Relaxed structures: MgCu2F8

In MgCu2F8, every Cu atom was replaced by Ag or Au. Each began in the structure of MgCu2F8, and the atoms and the lattice relaxed within its symmetry.

MgCu2F8 (I422), relaxed in PBEsol (VASP):
{"group": "I422", "cell": {"a": 5.156, "c": 9.494}, "sites": [["Cu", "4d", 0, 0.5, 0.25], ["F", "16k", 0.1628, 0.3114, 0.8792], ["Mg", "2a", 0, 0, 0]]}

MgCu2F8 (I422), relaxed in r2SCAN (VASP):
{"group": "I422", "cell": {"a": 5.128, "c": 9.48}, "sites": [["Cu", "4d", 0, 0.5, 0.25], ["F", "16k", 0.1634, 0.3109, 0.8792], ["Mg", "2a", 0, 0, 0]]}

MgCu2F8 (I422), relaxed in LDA (Quantum ESPRESSO):
{"group": "I422", "cell": {"a": 5.03, "c": 9.32}, "sites": [["Cu", "4d", 0, 0.5, 0.25], ["F", "16k", 0.1674, 0.3115, 0.8798], ["Mg", "2a", 0, 0, 0]]}

MgAg2F8 (I422), unstable to distortion according to a learned potential, relaxed in PBEsol (VASP):
{"group": "I422", "cell": {"a": 5.341, "c": 9.88}, "sites": [["Ag", "4d", 0, 0.5, 0.25], ["F", "16k", 0.1694, 0.2989, 0.8844], ["Mg", "2a", 0, 0, 0]]}

MgAg2F8 (I422), unstable to distortion according to a learned potential, relaxed in r2SCAN (VASP):
{"group": "I422", "cell": {"a": 5.321, "c": 9.893}, "sites": [["Ag", "4d", 0, 0.5, 0.25], ["F", "16k", 0.1701, 0.2977, 0.8845], ["Mg", "2a", 0, 0, 0]]}

MgAg2F8 (I422), unstable to distortion according to a learned potential, relaxed in LDA (SIESTA):
{"group": "I422", "cell": {"a": 5.154, "c": 9.731}, "sites": [["Ag", "4d", 0, 0.5, 0.25], ["F", "16k", 0.1824, 0.2986, 0.8864], ["Mg", "2a", 0, 0, 0]]}

MgAu2F8 (I422), unstable to distortion according to a learned potential, relaxed in PBEsol (VASP) (doubtful: two programs disagree under PBEsol):
{"group": "I422", "cell": {"a": 5.421, "c": 9.966}, "sites": [["Au", "4d", 0, 0.5, 0.25], ["F", "16k", 0.164, 0.3038, 0.887], ["Mg", "2a", 0, 0, 0]]}

MgAu2F8 (I422), unstable to distortion according to a learned potential, relaxed in r2SCAN (VASP) (doubtful: two programs disagree under PBEsol):
{"group": "I422", "cell": {"a": 5.403, "c": 9.986}, "sites": [["Au", "4d", 0, 0.5, 0.25], ["F", "16k", 0.164, 0.3026, 0.8873], ["Mg", "2a", 0, 0, 0]]}

MgAu2F8 (I422), unstable to distortion according to a learned potential, relaxed in LDA (Quantum ESPRESSO):
{"group": "I422", "cell": {"a": 5.302, "c": 9.838}, "sites": [["Au", "4d", 0, 0.5, 0.25], ["F", "16k", 0.1679, 0.3026, 0.8883], ["Mg", "2a", 0, 0, 0]]}

MgAg2F8 (I422), held on the lattice of MgCu2F8, relaxed in HSE06 (VASP):
{"group": "I422", "cell": {"a": 5.21, "c": 9.539}, "sites": [["Ag", "4d", 0, 0.5, 0.25], ["F", "16k", 0.1751, 0.2995, 0.8859], ["Mg", "2a", 0, 0, 0]]}

MgAg2F8 (I422), held on the lattice of MgCu2F8, relaxed in PBEsol (VASP):
{"group": "I422", "cell": {"a": 5.156, "c": 9.494}, "sites": [["Ag", "4d", 0, 0.5, 0.25], ["F", "16k", 0.1819, 0.2986, 0.8874], ["Mg", "2a", 0, 0, 0]]}

MgAg2F8 (I422), held on the lattice of MgCu2F8, relaxed in r2SCAN (VASP):
{"group": "I422", "cell": {"a": 5.13, "c": 9.48}, "sites": [["Ag", "4d", 0, 0.5, 0.25], ["F", "16k", 0.1827, 0.2974, 0.8875], ["Mg", "2a", 0, 0, 0]]}

MgAg2F8 (I422), held on the lattice of MgCu2F8, relaxed in LDA (SIESTA):
{"group": "I422", "cell": {"a": 4.963, "c": 9.313}, "sites": [["Ag", "4d", 0, 0.5, 0.25], ["F", "16k", 0.1948, 0.299, 0.8897], ["Mg", "2a", 0, 0, 0]]}
